Relaxed structures: Fd-3m MgAl2O4(111) on Cm ScAl3N4(010) [wurtzite (11-20)]

2 cells of MgAl2O4(111) on 1 of ScAl3N4(010), with [1-10] along [001]; the film is strained by +2.4% and −1.9% in the plane and +0.0% along its normal. The learned potential PET-MAD placed the film on the substrate, for up to three pairs of terminations. DFT then relaxed up to 6 Å on each side of the interface, with the rest of the substrate held and the rest of the film rigid, and the same atoms of each slab alone.

The strained slab of Fd-3m MgAl2O4(111) alone (32 Al, 16 Mg and 64 O atoms), relaxed in r2SCAN+rVV10:
112
Lattice="5.592 0 0 0.0003 10.1111 0 0 0 32" pbc="T T F"
Al 2.273 4.56 7.058
Mg 2.272 1.131 7.341
Mg 5.069 6.471 7.414
O 2.272 3.01 7.716
O 0.936 5.341 7.669
O 3.611 5.342 7.669
O 0.813 0.337 8.03
O 3.731 0.337 8.031
O 5.069 2.879 8.049
O 2.272 7.905 8.022
O 5.069 8.145 8.004
Al 5.069 1.131 8.917
Al 0.87 8.845 8.907
Al 3.675 8.845 8.907
Al 2.273 6.411 9.044
Al 0.794 3.609 9.066
Al 3.752 3.609 9.067
O 2.273 4.561 9.769
O 5.069 9.651 10.005
O 0.759 2.145 10.15
O 5.069 4.388 10.114
O 1.009 7.109 10.127
O 3.537 7.109 10.126
O 3.787 2.146 10.15
O 2.273 9.336 10.15
Mg 2.273 1.061 10.739
Mg 5.069 6.223 10.796
Al 2.273 7.889 11.338
Al 5.069 2.778 11.386
Mg 2.272 4.519 11.876
Mg 5.069 9.561 11.914
O 5.071 1.301 12.561
O 0.736 3.531 12.577
O 3.81 3.533 12.578
O 2.275 6.357 12.561
O 1.014 8.589 12.578
O 3.532 8.586 12.577
O 2.275 1.087 12.694
O 5.072 6.143 12.694
Al 0.876 1.945 13.673
Al 3.672 1.946 13.672
Al 5.07 4.473 13.673
Al 0.876 7.001 13.672
Al 3.673 7 13.673
Al 2.274 9.529 13.673
O 5.069 2.802 14.65
O 2.273 7.858 14.65
O 1.015 0.36 14.767
O 3.534 0.357 14.766
O 2.273 2.588 14.784
O 0.739 5.412 14.766
O 3.812 5.416 14.767
O 5.069 7.644 14.784
Mg 2.276 4.441 15.413
Mg 5.072 9.497 15.413
Al 2.275 1.102 15.999
Al 5.071 6.158 15.999
Mg 5.069 2.819 16.585
Mg 2.273 7.875 16.585
O 1.014 1.848 17.232
O 3.532 1.845 17.231
O 5.071 4.671 17.214
O 0.736 6.901 17.231
O 3.81 6.904 17.232
O 2.275 9.727 17.214
O 2.276 4.457 17.348
O 5.072 9.513 17.348
Al 0.876 0.26 18.325
Al 3.672 0.26 18.326
Al 2.274 2.788 18.326
Al 0.876 5.315 18.326
Al 3.672 5.316 18.325
Al 5.07 7.843 18.326
O 2.272 1.117 19.304
O 5.069 6.173 19.304
O 5.069 0.903 19.438
O 1.016 3.731 19.421
O 3.534 3.727 19.419
O 2.273 5.959 19.438
O 0.739 8.783 19.419
O 3.812 8.786 19.421
Mg 5.072 2.744 20.144
Mg 2.276 7.811 20.109
Al 2.275 4.469 20.636
Al 5.071 9.485 20.68
Mg 2.275 1.037 21.213
Mg 5.072 6.185 21.28
O 0.991 5.101 21.844
O 3.559 5.102 21.843
O 5.07 8.023 21.835
O 0.737 0.15 21.858
O 3.812 0.152 21.859
O 2.275 2.875 21.863
O 2.274 7.709 22.004
O 5.071 2.702 22.168
Al 0.942 3.623 22.943
Al 3.608 3.624 22.944
Al 5.071 0.874 22.963
Al 2.275 6.107 23.093
Al 0.878 8.513 23.099
Al 3.67 8.513 23.1
O 2.274 4.37 23.932
O 5.07 9.454 23.948
O 0.93 6.909 23.961
O 3.619 6.908 23.963
O 2.274 9.237 23.984
O 0.788 1.921 24.254
O 3.765 1.921 24.254
O 5.07 4.216 24.251
Mg 2.276 0.821 24.549
Mg 5.07 6.094 24.673
Al 5.073 2.687 25.038
